Relaxed structures from a DFT study of Ga on Si's site at the single Shockley stacking fault (3,1) on (0001) in SiC (P63mc); 4H polytype

They can include metastable forms, forms that only their symmetry keeps from distorting, and reference structures, such as a clean host or a free molecule. Many lattices were held, and may come from another functional. Learned potentials proposed many of the starting structures, and made any amorphous part.

A periodic cell with the fault and a point defect at one site (144 C, 1 Ga and 143 Si atoms, charge -1), relaxed in r2SCAN:
288
Lattice="9.2277 -5.3276 0 0 10.6552 0 -1.538 -0.8879 30.2142" pbc="T T T"
Si 4.614 -2.664 0.001
Si 7.69 -2.664 0.001
Si 0.001 0 0.001
Si 3.076 0 0.001
Si 6.152 0 0.001
Si 1.538 2.664 0.001
Si 4.614 2.664 0.001
Si 7.69 2.664 0.001
Si 0 5.328 0.001
Si 3.076 5.327 0
Si 6.152 5.327 0.001
Si 1.538 7.991 0.001
C 4.614 -2.664 1.893
C 7.69 -2.664 1.893
C 0.001 0 1.893
C 3.077 0 1.893
C 6.152 0 1.893
C 1.539 2.664 1.893
C 4.614 2.664 1.893
C 7.69 2.664 1.893
C 0 5.328 1.893
C 3.077 5.327 1.893
C 6.152 5.328 1.893
C 1.539 7.991 1.893
Si 7.69 -4.44 2.518
Si 3.076 -1.776 2.518
Si 6.152 -1.776 2.518
Si 1.539 0.888 2.519
Si 4.614 0.888 2.519
Si 7.69 0.888 2.518
Si 0 3.552 2.519
Si 3.076 3.552 2.519
Si 6.152 3.552 2.519
Si 1.539 6.215 2.518
Si 4.614 6.215 2.518
Si 0.001 8.88 2.518
C 7.69 -4.44 4.402
C 3.076 -1.776 4.402
C 6.152 -1.776 4.402
C 1.539 0.888 4.403
C 4.614 0.888 4.403
C 7.69 0.888 4.402
C 0.001 3.552 4.403
C 3.076 3.552 4.403
C 6.152 3.551 4.403
C 1.539 6.215 4.402
C 4.614 6.215 4.402
C 0.001 8.88 4.402
Si 6.152 -3.552 5.036
Si 1.538 -0.888 5.038
Si 4.614 -0.888 5.038
Si 7.69 -0.888 5.037
Si 0 1.776 5.038
Si 3.076 1.776 5.038
Si 6.152 1.776 5.038
Si 1.538 4.439 5.038
Si 4.614 4.439 5.038
Si 7.69 4.439 5.037
Si 0 7.103 5.036
Si 3.076 7.104 5.037
C 6.152 -3.552 6.923
C 1.538 -0.888 6.926
C 4.614 -0.888 6.926
C 7.69 -0.888 6.926
C 0 1.776 6.926
C 3.076 1.776 6.927
C 6.152 1.775 6.926
C 1.539 4.439 6.926
C 4.614 4.44 6.927
C 7.689 4.439 6.925
C 0 7.103 6.923
C 3.076 7.104 6.925
Si 7.689 -4.44 7.554
Si 3.076 -1.776 7.557
Si 6.152 -1.777 7.554
Si 1.538 0.888 7.558
Si 4.614 0.888 7.558
Si 7.691 0.888 7.554
Si 0.001 3.552 7.557
Si 3.076 3.551 7.558
Si 6.152 3.551 7.557
Si 1.537 6.216 7.554
Si 4.615 6.216 7.554
Si 0 8.878 7.554
C 7.688 -4.44 9.433
C 3.076 -1.775 9.437
C 6.153 -1.778 9.433
C 1.537 0.887 9.438
C 4.615 0.887 9.438
C 7.693 0.888 9.433
C 0.001 3.551 9.437
C 3.076 3.553 9.438
C 6.151 3.551 9.438
C 1.537 6.217 9.433
C 4.615 6.218 9.433
C -0.001 8.877 9.433
Si 4.615 -2.662 10.074
Si 7.691 -2.665 10.074
Si -0.005 -0.003 10.07
Si 3.076 0.001 10.079
Si 6.157 -0.003 10.07
Si 1.539 2.663 10.08
Si 4.613 2.663 10.079
Si 7.689 2.662 10.074
Si 0.002 5.327 10.074
Si 3.076 5.333 10.07
Si 6.15 5.328 10.074
Si 1.537 7.992 10.074
C -0.011 -0.007 11.947
C 6.163 -0.007 11.946
C 3.076 5.34 11.947
C 4.616 -2.66 11.962
C 7.693 -2.668 11.962
C 3.076 0.002 11.964
C 1.54 2.662 11.964
C 4.612 2.663 11.964
C 7.687 2.66 11.962
C 0.005 5.327 11.962
C 6.148 5.327 11.962
C 1.536 7.995 11.962
Si 7.687 -4.444 12.592
Si 3.076 -1.77 12.594
Si 6.157 -1.776 12.592
Si 1.525 0.88 12.597
Si 4.627 0.88 12.597
Si 7.692 0.883 12.592
Si 0.005 3.548 12.594
Si 6.147 3.549 12.594
Si 3.076 3.567 12.597
Si 1.541 6.22 12.592
Si 4.611 6.22 12.592
Si -0.005 8.879 12.592
C 1.448 0.836 14.441
C 4.703 0.836 14.44
C 3.076 3.655 14.441
C 7.673 -4.445 14.478
C 3.076 -1.771 14.478
C 6.164 -1.789 14.478
C 7.706 0.883 14.478
C 0.005 3.548 14.478
C 6.147 3.548 14.478
C 1.533 6.232 14.478
C 4.618 6.232 14.478
C -0.013 8.867 14.478
Si 6.152 -3.552 15.099
Si 1.524 -0.885 15.093
Si 4.628 -0.885 15.092
Si 7.696 -0.892 15.099
Si -0.004 1.761 15.093
Ga 3.076 1.775 15.102
Si 6.155 1.761 15.092
Si 1.548 4.45 15.092
Si 4.603 4.45 15.092
Si 7.683 4.436 15.099
Si 0 7.103 15.099
Si 3.076 7.11 15.099
C 6.151 -3.552 16.993
C 1.538 -0.888 16.993
C 4.613 -0.888 16.993
C 7.69 -0.889 16.993
C 0.001 1.775 16.993
C 6.15 1.776 16.992
C 1.538 4.438 16.992
C 4.613 4.438 16.992
C 7.689 4.439 16.993
C 0 7.103 16.993
C 3.076 7.104 16.993
C 3.076 1.775 17.107
Si 4.614 -2.661 17.616
Si 7.693 -2.666 17.616
Si 0.003 0.001 17.616
Si 3.076 0.008 17.631
Si 6.149 0.001 17.616
Si 1.546 2.659 17.631
Si 4.606 2.659 17.631
Si 7.686 2.662 17.616
Si 0.003 5.326 17.616
Si 3.076 5.324 17.616
Si 6.149 5.326 17.616
Si 1.538 7.994 17.616
C 4.614 -2.666 19.518
C 7.689 -2.664 19.518
C 0.001 0 19.519
C 3.076 -0.013 19.535
C 6.151 0.001 19.519
C 1.528 2.67 19.535
C 4.624 2.669 19.535
C 7.691 2.664 19.518
C -0.001 5.328 19.518
C 3.076 5.326 19.519
C 6.153 5.328 19.518
C 1.538 7.99 19.518
Si 6.152 -3.552 20.139
Si 1.539 -0.89 20.145
Si 4.614 -0.891 20.145
Si 7.689 -0.888 20.139
Si -0.001 1.777 20.145
Si 3.076 1.775 20.136
Si 6.154 1.777 20.145
Si 1.536 4.44 20.145
Si 4.616 4.44 20.145
Si 7.691 4.44 20.139
Si 0 7.103 20.139
Si 3.076 7.102 20.139
C 6.152 -3.552 22.04
C 1.536 -0.889 22.044
C 4.617 -0.889 22.044
C 7.691 -0.888 22.04
C -0.002 1.775 22.045
C 3.077 1.776 22.041
C 6.155 1.774 22.045
C 1.539 4.442 22.044
C 4.614 4.442 22.044
C 7.69 4.439 22.04
C 0 7.104 22.04
C 3.076 7.104 22.04
Si 4.615 -2.664 22.66
Si 7.69 -2.664 22.66
Si -0.001 -0.001 22.661
Si 3.076 0 22.658
Si 6.154 -0.001 22.661
Si 1.539 2.664 22.658
Si 4.614 2.664 22.658
Si 7.691 2.664 22.66
Si 0.001 5.328 22.66
Si 3.076 5.329 22.661
Si 6.152 5.328 22.66
Si 1.538 7.991 22.66
C 4.614 -2.664 24.552
C 7.69 -2.663 24.552
C 0 0 24.553
C 3.077 0 24.551
C 6.153 0 24.553
C 1.538 2.664 24.551
C 4.615 2.664 24.552
C 7.691 2.664 24.552
C 0 5.328 24.552
C 3.077 5.328 24.553
C 6.153 5.328 24.552
C 1.539 7.991 24.552
Si 7.69 -4.439 25.179
Si 3.077 -1.776 25.178
Si 6.152 -1.776 25.179
Si 1.539 0.888 25.178
Si 4.614 0.888 25.178
Si 7.69 0.888 25.179
Si 0.001 3.552 25.178
Si 3.077 3.552 25.178
Si 6.153 3.552 25.178
Si 1.538 6.215 25.179
Si 4.615 6.215 25.179
Si 0.001 8.879 25.179
C 7.69 -4.44 27.076
C 3.076 -1.776 27.075
C 6.152 -1.776 27.075
C 1.539 0.888 27.075
C 4.614 0.888 27.075
C 7.69 0.888 27.075
C 0 3.552 27.075
C 3.076 3.552 27.075
C 6.152 3.552 27.075
C 1.538 6.215 27.075
C 4.614 6.215 27.075
C 0.001 8.879 27.076
Si 4.614 -2.664 27.696
Si 7.69 -2.664 27.696
Si 0.001 0 27.696
Si 3.076 0 27.696
Si 6.152 0 27.696
Si 1.538 2.664 27.696
Si 4.614 2.664 27.696
Si 7.69 2.664 27.696
Si 0 5.327 27.696
Si 3.076 5.327 27.696
Si 6.152 5.328 27.696
Si 1.539 7.991 27.696
C 4.614 -2.664 29.585
C 7.69 -2.664 29.584
C 0.001 0 29.584
C 3.076 0 29.584
C 6.152 0 29.584
C 1.538 2.664 29.584
C 4.614 2.664 29.584
C 7.69 2.664 29.584
C 0 5.327 29.584
C 3.076 5.327 29.584
C 6.152 5.327 29.584
C 1.539 7.991 29.584

A periodic cell with the fault and a point defect at one site (144 C, 1 Ga and 143 Si atoms, charge -1), relaxed in r2SCAN:
288
Lattice="9.2277 -5.3276 0 0 10.6552 0 -1.538 -0.8879 30.2142" pbc="T T T"
Si 4.614 -2.665 0
Si 7.69 -2.665 0
Si 0.001 -0.001 -0.001
Si 3.077 -0.001 -0.001
Si 6.152 -0.001 0
Si 1.539 2.663 -0.001
Si 4.614 2.663 0
Si 7.69 2.663 0
Si 0.001 5.327 0
Si 3.077 5.327 0
Si 6.152 5.327 0
Si 1.539 7.991 0
C 4.614 -2.665 1.895
C 7.691 -2.665 1.894
C 0.001 -0.001 1.894
C 3.077 -0.001 1.894
C 6.152 -0.001 1.894
C 1.539 2.663 1.894
C 4.614 2.663 1.894
C 7.691 2.663 1.894
C 0.001 5.327 1.894
C 3.077 5.327 1.894
C 6.153 5.327 1.894
C 1.539 7.991 1.894
Si 7.69 -4.44 2.518
Si 3.076 -1.777 2.518
Si 6.153 -1.777 2.518
Si 1.539 0.887 2.517
Si 4.614 0.887 2.518
Si 7.69 0.887 2.518
Si 0.001 3.551 2.518
Si 3.076 3.551 2.518
Si 6.152 3.551 2.518
Si 1.539 6.215 2.518
Si 4.614 6.215 2.518
Si 0.001 8.879 2.518
C 7.69 -4.441 4.404
C 3.076 -1.777 4.404
C 6.152 -1.777 4.404
C 1.538 0.887 4.404
C 4.614 0.887 4.404
C 7.69 0.887 4.404
C 0 3.551 4.404
C 3.076 3.551 4.404
C 6.152 3.551 4.404
C 1.538 6.215 4.404
C 4.614 6.215 4.404
C 0.001 8.879 4.404
Si 6.152 -3.553 5.037
Si 1.538 -0.889 5.037
Si 4.614 -0.889 5.037
Si 7.69 -0.889 5.037
Si 0 1.775 5.037
Si 3.076 1.775 5.037
Si 6.152 1.775 5.037
Si 1.538 4.439 5.036
Si 4.614 4.439 5.037
Si 7.69 4.439 5.037
Si 0 7.103 5.037
Si 3.076 7.103 5.037
C 6.152 -3.553 6.927
C 1.538 -0.889 6.927
C 4.614 -0.889 6.927
C 7.69 -0.889 6.927
C 0 1.775 6.927
C 3.076 1.775 6.927
C 6.152 1.775 6.927
C 1.538 4.439 6.927
C 4.614 4.439 6.927
C 7.69 4.439 6.927
C 0 7.103 6.927
C 3.076 7.103 6.927
Si 7.69 -4.441 7.555
Si 3.076 -1.777 7.555
Si 6.152 -1.777 7.555
Si 1.538 0.887 7.555
Si 4.614 0.887 7.555
Si 7.69 0.887 7.555
Si 0 3.551 7.555
Si 3.076 3.551 7.555
Si 6.152 3.551 7.555
Si 1.539 6.215 7.555
Si 4.614 6.214 7.555
Si 0 8.879 7.555
C 7.69 -4.441 9.437
C 3.077 -1.777 9.437
C 6.153 -1.776 9.436
C 1.538 0.887 9.437
C 4.614 0.886 9.436
C 7.69 0.888 9.437
C 0 3.551 9.437
C 3.076 3.551 9.436
C 6.152 3.551 9.437
C 1.539 6.215 9.436
C 4.614 6.214 9.436
C 0 8.879 9.437
Si 4.616 -2.665 10.072
Si 7.69 -2.665 10.074
Si 0 -0.001 10.076
Si 3.076 -0.001 10.074
Si 6.152 -0.001 10.074
Si 1.538 2.663 10.074
Si 4.613 2.662 10.072
Si 7.69 2.663 10.074
Si 0 5.329 10.072
Si 3.076 5.327 10.074
Si 6.152 5.327 10.074
Si 1.538 7.991 10.074
C 4.618 -2.667 11.957
C 7.691 -2.665 11.961
C 0 -0.001 11.963
C 3.076 -0.002 11.96
C 6.152 -0.001 11.962
C 1.537 2.663 11.961
C 4.61 2.661 11.957
C 7.69 2.664 11.961
C 0 5.332 11.957
C 3.076 5.327 11.962
C 6.153 5.326 11.961
C 1.539 7.992 11.961
Si 7.691 -4.441 12.598
Si 3.081 -1.78 12.588
Si 6.154 -1.778 12.593
Si 1.537 0.886 12.598
Si 4.612 0.886 12.593
Si 7.69 0.89 12.593
Si 3.074 3.55 12.593
Si 6.147 3.548 12.588
Si 0 3.557 12.588
Si 1.538 6.217 12.593
Si 4.616 6.213 12.593
Si 0 8.88 12.598
C 7.692 -4.441 14.477
C 3.087 -1.783 14.459
C 6.156 -1.778 14.475
C 1.536 0.886 14.476
C 4.611 0.884 14.475
C 7.689 0.891 14.475
C 3.072 3.55 14.475
C 6.142 3.545 14.459
C 0 3.563 14.459
C 1.539 6.219 14.474
C 4.617 6.212 14.475
C 0 8.881 14.476
Si 6.158 -3.556 15.108
Si 1.551 -0.896 15.111
Si 4.617 -0.893 15.105
Si 7.693 -0.884 15.105
Si 0 1.79 15.111
Si 3.071 1.772 15.108
Si 6.147 1.775 15.105
Si 1.536 4.443 15.105
Si 4.612 4.434 15.105
Si 7.677 4.432 15.111
Si 0 7.109 15.108
Si 3.081 7.103 15.105
C 6.157 -3.555 16.993
C 1.628 -0.94 16.955
C 4.631 -0.894 16.991
C 7.685 -0.871 16.991
C 3.071 1.772 16.992
C 6.139 1.762 16.991
C 0 1.879 16.955
C 4.597 4.434 16.991
C 7.6 4.387 16.955
C 1.542 4.456 16.991
C 0 7.109 16.992
C 3.089 7.09 16.991
Si 4.621 -2.669 17.617
Si 7.702 -2.653 17.611
Ga 0 -0.001 17.621
Si 3.08 -0.017 17.611
Si 6.152 -0.001 17.617
Si 1.527 2.674 17.611
Si 4.607 2.659 17.617
Si 7.674 2.668 17.611
Si 0 5.335 17.617
Si 3.076 5.327 17.617
Si 6.148 5.311 17.611
Si 1.553 7.995 17.611
C 4.615 -2.665 19.516
C 7.693 -2.664 19.515
C 3.075 -0.003 19.515
C 6.152 -0.001 19.516
C 1.536 2.664 19.515
C 4.613 2.662 19.516
C 7.689 2.665 19.515
C 0 5.328 19.516
C 3.076 5.327 19.516
C 6.153 5.325 19.515
C 1.54 7.993 19.515
C 0 -0.001 19.627
Si 6.156 -3.555 20.135
Si 4.612 -0.888 20.138
Si 7.691 -0.891 20.137
Si 3.072 1.773 20.135
Si 6.154 1.777 20.138
Si 1.538 4.437 20.138
Si 4.616 4.44 20.138
Si 0 7.108 20.135
Si 3.074 7.104 20.137
Si 1.531 -0.884 20.153
Si 0.001 1.767 20.153
Si 7.698 4.444 20.153
C 6.154 -3.553 22.039
C 4.616 -0.889 22.039
C 7.69 -0.887 22.039
C 3.075 1.774 22.039
C 6.151 1.774 22.039
C 1.539 4.441 22.039
C 4.613 4.439 22.039
C 0 7.105 22.039
C 3.078 7.102 22.039
C 1.548 -0.894 22.056
C 0.001 1.787 22.056
C 7.68 4.434 22.056
Si 4.616 -2.665 22.655
Si 7.691 -2.662 22.661
Si 0.001 0 22.654
Si 3.078 -0.002 22.661
Si 6.152 -0.001 22.656
Si 1.538 2.666 22.661
Si 4.613 2.662 22.655
Si 7.688 2.663 22.661
Si 0 5.329 22.655
Si 3.076 5.327 22.656
Si 6.151 5.325 22.661
Si 1.541 7.99 22.661
C 4.614 -2.664 24.551
C 7.688 -2.663 24.555
C 0.001 -0.001 24.553
C 3.079 0.001 24.555
C 6.152 0 24.551
C 1.541 2.665 24.555
C 4.615 2.663 24.551
C 7.69 2.66 24.555
C 0.001 5.327 24.551
C 3.077 5.327 24.551
C 6.15 5.328 24.555
C 1.539 7.988 24.555
Si 7.69 -4.44 25.177
Si 3.076 -1.776 25.177
Si 6.151 -1.776 25.178
Si 1.539 0.887 25.177
Si 4.615 0.888 25.178
Si 7.691 0.886 25.178
Si 0.001 3.551 25.177
Si 3.078 3.552 25.178
Si 6.153 3.551 25.177
Si 1.538 6.214 25.178
Si 4.614 6.216 25.178
Si 0.001 8.879 25.177
C 7.69 -4.44 27.076
C 3.076 -1.777 27.076
C 6.152 -1.776 27.077
C 1.539 0.887 27.076
C 4.615 0.888 27.076
C 7.691 0.886 27.076
C 0.001 3.551 27.076
C 3.078 3.552 27.076
C 6.153 3.551 27.076
C 1.539 6.214 27.076
C 4.614 6.215 27.076
C 0.001 8.878 27.076
Si 4.614 -2.664 27.695
Si 7.69 -2.664 27.695
Si 0.001 -0.001 27.695
Si 3.077 0 27.695
Si 6.152 -0.001 27.696
Si 1.539 2.663 27.695
Si 4.615 2.663 27.695
Si 7.69 2.663 27.695
Si 0.001 5.326 27.695
Si 3.077 5.327 27.696
Si 6.152 5.327 27.695
Si 1.539 7.99 27.695
C 4.614 -2.664 29.586
C 7.69 -2.664 29.585
C 0.001 -0.001 29.585
C 3.077 -0.001 29.585
C 6.152 -0.001 29.586
C 1.539 2.663 29.585
C 4.615 2.663 29.586
C 7.69 2.663 29.585
C 0.001 5.327 29.586
C 3.077 5.327 29.586
C 6.152 5.327 29.585
C 1.539 7.991 29.585

A periodic cell with the fault and a point defect at one site (144 C, 1 Ga and 143 Si atoms, charge -1), relaxed in r2SCAN:
288
Lattice="9.2277 -5.3276 0 0 10.6552 0 -1.538 -0.8879 30.2142" pbc="T T T"
Si 4.613 -2.664 0.001
Si 7.689 -2.664 0.001
Si 0 0 0.001
Si 3.075 0 0.001
Si 6.151 0 0.001
Si 1.537 2.664 0.001
Si 4.613 2.664 0.001
Si 7.689 2.664 0.001
Si -0.001 5.328 0.001
Si 3.075 5.328 0.001
Si 6.152 5.328 0.001
Si 1.537 7.992 0.001
C 4.614 -2.664 1.891
C 7.69 -2.664 1.891
C 0 0 1.892
C 3.076 0 1.891
C 6.152 0 1.891
C 1.538 2.664 1.891
C 4.614 2.664 1.891
C 7.69 2.664 1.891
C 0 5.327 1.891
C 3.076 5.327 1.891
C 6.152 5.328 1.891
C 1.538 7.992 1.891
Si 7.69 -4.439 2.519
Si 3.076 -1.776 2.519
Si 6.152 -1.776 2.518
Si 1.538 0.888 2.52
Si 4.614 0.888 2.519
Si 7.69 0.888 2.518
Si 0 3.552 2.519
Si 3.076 3.552 2.519
Si 6.152 3.552 2.518
Si 1.538 6.215 2.518
Si 4.614 6.216 2.518
Si 0 8.879 2.519
C 7.69 -4.439 4.401
C 3.076 -1.776 4.401
C 6.152 -1.776 4.4
C 1.538 0.888 4.401
C 4.614 0.888 4.401
C 7.69 0.888 4.399
C 0 3.551 4.401
C 3.076 3.552 4.401
C 6.153 3.552 4.4
C 1.538 6.215 4.4
C 4.614 6.215 4.399
C 0.001 8.879 4.401
Si 6.151 -3.551 5.037
Si 1.538 -0.887 5.039
Si 4.614 -0.888 5.038
Si 7.689 -0.888 5.036
Si 0.001 1.775 5.039
Si 3.076 1.775 5.039
Si 6.153 1.777 5.036
Si 1.538 4.439 5.038
Si 4.615 4.44 5.036
Si 7.69 4.44 5.038
Si 0.001 7.102 5.036
Si 3.076 7.102 5.036
C 6.151 -3.551 6.922
C 1.538 -0.888 6.926
C 4.614 -0.888 6.924
C 7.688 -0.888 6.922
C 0.001 1.775 6.926
C 3.076 1.775 6.926
C 6.154 1.777 6.922
C 1.538 4.439 6.924
C 4.616 4.44 6.922
C 7.69 4.439 6.924
C 0.001 7.101 6.922
C 3.076 7.101 6.922
Si 7.688 -4.439 7.555
Si 3.076 -1.779 7.554
Si 6.151 -1.776 7.556
Si 1.538 0.888 7.568
Si 4.616 0.889 7.554
Si 7.69 0.888 7.555
Si -0.002 3.552 7.554
Si 3.079 3.552 7.555
Si 6.153 3.552 7.556
Si 1.538 6.214 7.556
Si 4.614 6.215 7.555
Si 0.001 8.876 7.554
C 7.685 -4.438 9.429
C 3.077 -1.782 9.429
C 6.152 -1.776 9.438
C 1.539 0.887 9.448
C 4.62 0.89 9.429
C 7.69 0.887 9.435
C -0.004 3.555 9.429
C 3.081 3.555 9.429
C 6.153 3.552 9.438
C 1.539 6.214 9.438
C 4.615 6.215 9.435
C 0 8.873 9.429
Si 4.614 -2.666 10.075
Si 7.692 -2.665 10.071
Si -0.011 -0.007 10.079
Si 3.088 -0.007 10.079
Si 6.154 0.001 10.075
Si 1.538 2.677 10.079
Si 4.612 2.662 10.072
Si 7.691 2.662 10.075
Si -0.001 5.328 10.075
Si 3.078 5.328 10.075
Si 6.151 5.328 10.075
Si 1.539 7.993 10.072
C -0.09 -0.053 11.927
C 3.167 -0.053 11.927
C 1.538 2.768 11.927
C 4.625 -2.678 11.966
C 7.694 -2.667 11.963
C 6.169 -0.003 11.966
C 7.679 2.65 11.966
C 4.61 2.661 11.963
C -0.006 5.343 11.966
C 3.082 5.343 11.966
C 6.135 5.324 11.966
C 1.538 7.996 11.963
Si 7.687 -4.453 12.578
Si 3.089 -1.773 12.578
Si 6.157 -1.78 12.583
Ga 1.538 0.887 12.597
Si 4.617 0.874 12.578
Si 7.69 0.887 12.587
Si 6.147 3.548 12.583
Si 0.01 3.56 12.578
Si 3.066 3.56 12.578
Si 1.538 6.221 12.583
Si 4.614 6.215 12.588
Si -0.013 8.883 12.578
C 7.691 -4.44 14.478
C 3.075 -1.776 14.478
C 6.152 -1.777 14.478
C 4.613 0.888 14.478
C 7.69 0.887 14.482
C 0 3.55 14.478
C 3.076 3.55 14.478
C 6.151 3.551 14.478
C 1.538 6.215 14.478
C 4.614 6.215 14.482
C 0.001 8.879 14.478
C 1.538 0.887 14.597
Si 6.155 -3.553 15.098
Si 1.538 -0.88 15.114
Si 4.611 -0.887 15.096
Si 7.692 -0.891 15.098
Si 0.008 1.771 15.114
Si 3.068 1.771 15.114
Si 6.148 1.774 15.098
Si 1.538 4.436 15.096
Si 4.611 4.437 15.098
Si 7.692 4.44 15.096
Si 0.001 7.106 15.098
Si 3.075 7.106 15.098
C 6.151 -3.551 16.995
C 1.538 -0.9 17.013
C 4.613 -0.888 16.994
C 7.688 -0.888 16.995
C -0.01 1.781 17.013
C 3.086 1.781 17.013
C 6.152 1.777 16.995
C 1.538 4.438 16.994
C 4.615 4.439 16.995
C 7.69 4.439 16.994
C 0 7.102 16.995
C 3.075 7.102 16.995
Si 4.612 -2.664 17.618
Si 7.687 -2.663 17.626
Si 0.001 0 17.622
Si 3.075 0 17.622
Si 6.151 0 17.618
Si 1.538 2.662 17.622
Si 4.617 2.665 17.626
Si 7.691 2.664 17.618
Si -0.001 5.326 17.618
Si 3.076 5.326 17.618
Si 6.152 5.328 17.618
Si 1.538 7.987 17.626
C 4.613 -2.664 19.518
C 7.686 -2.662 19.524
C -0.001 -0.001 19.522
C 3.076 -0.001 19.522
C 6.151 0.001 19.518
C 1.538 2.664 19.522
C 4.617 2.666 19.524
C 7.691 2.664 19.518
C -0.001 5.327 19.518
C 3.076 5.326 19.518
C 6.152 5.328 19.518
C 1.538 7.987 19.524
Si 6.15 -3.551 20.143
Si 1.538 -0.889 20.143
Si 4.614 -0.888 20.142
Si 7.688 -0.887 20.143
Si -0.001 1.776 20.143
Si 3.077 1.776 20.143
Si 6.153 1.776 20.143
Si 1.538 4.439 20.142
Si 4.615 4.44 20.143
Si 7.69 4.44 20.142
Si 0 7.102 20.143
Si 3.076 7.102 20.143
C 6.151 -3.552 22.041
C 1.538 -0.888 22.041
C 4.614 -0.888 22.041
C 7.689 -0.887 22.041
C -0.001 1.776 22.041
C 3.076 1.776 22.041
C 6.152 1.775 22.041
C 1.538 4.44 22.04
C 4.613 4.44 22.041
C 7.689 4.439 22.041
C -0.001 7.103 22.041
C 3.076 7.103 22.041
Si 4.613 -2.664 22.661
Si 7.689 -2.664 22.66
Si -0.001 0 22.66
Si 3.076 0 22.66
Si 6.152 0 22.661
Si 1.538 2.664 22.66
Si 4.614 2.664 22.66
Si 7.689 2.664 22.661
Si -0.001 5.328 22.661
Si 3.076 5.328 22.661
Si 6.151 5.328 22.661
Si 1.538 7.991 22.66
C 4.613 -2.664 24.551
C 7.689 -2.664 24.55
C -0.001 0 24.55
C 3.075 0 24.55
C 6.151 0 24.551
C 1.537 2.664 24.55
C 4.613 2.664 24.55
C 7.689 2.664 24.551
C -0.001 5.328 24.551
C 3.075 5.328 24.551
C 6.151 5.328 24.551
C 1.537 7.991 24.55
Si 7.689 -4.44 25.179
Si 3.075 -1.776 25.179
Si 6.151 -1.776 25.179
Si 1.537 0.888 25.179
Si 4.613 0.888 25.179
Si 7.689 0.888 25.179
Si -0.001 3.552 25.179
Si 3.075 3.552 25.179
Si 6.151 3.552 25.179
Si 1.537 6.216 25.179
Si 4.613 6.216 25.179
Si -0.001 8.879 25.179
C 7.689 -4.44 27.073
C 3.075 -1.776 27.073
C 6.151 -1.776 27.073
C 1.537 0.888 27.073
C 4.613 0.888 27.073
C 7.689 0.888 27.073
C -0.001 3.552 27.073
C 3.075 3.552 27.073
C 6.151 3.552 27.073
C 1.537 6.216 27.073
C 4.613 6.216 27.073
C -0.001 8.879 27.073
Si 4.613 -2.664 27.697
Si 7.689 -2.664 27.696
Si -0.001 0 27.697
Si 3.075 0 27.696
Si 6.151 0 27.696
Si 1.537 2.664 27.696
Si 4.613 2.664 27.697
Si 7.689 2.664 27.697
Si -0.001 5.328 27.697
Si 3.075 5.328 27.696
Si 6.151 5.328 27.696
Si 1.537 7.992 27.697
C 4.613 -2.664 29.582
C 7.689 -2.664 29.582
C -0.001 0 29.583
C 3.075 0 29.582
C 6.151 0 29.582
C 1.537 2.664 29.582
C 4.613 2.664 29.582
C 7.689 2.664 29.582
C -0.001 5.328 29.582
C 3.075 5.328 29.582
C 6.151 5.328 29.582
C 1.537 7.992 29.582
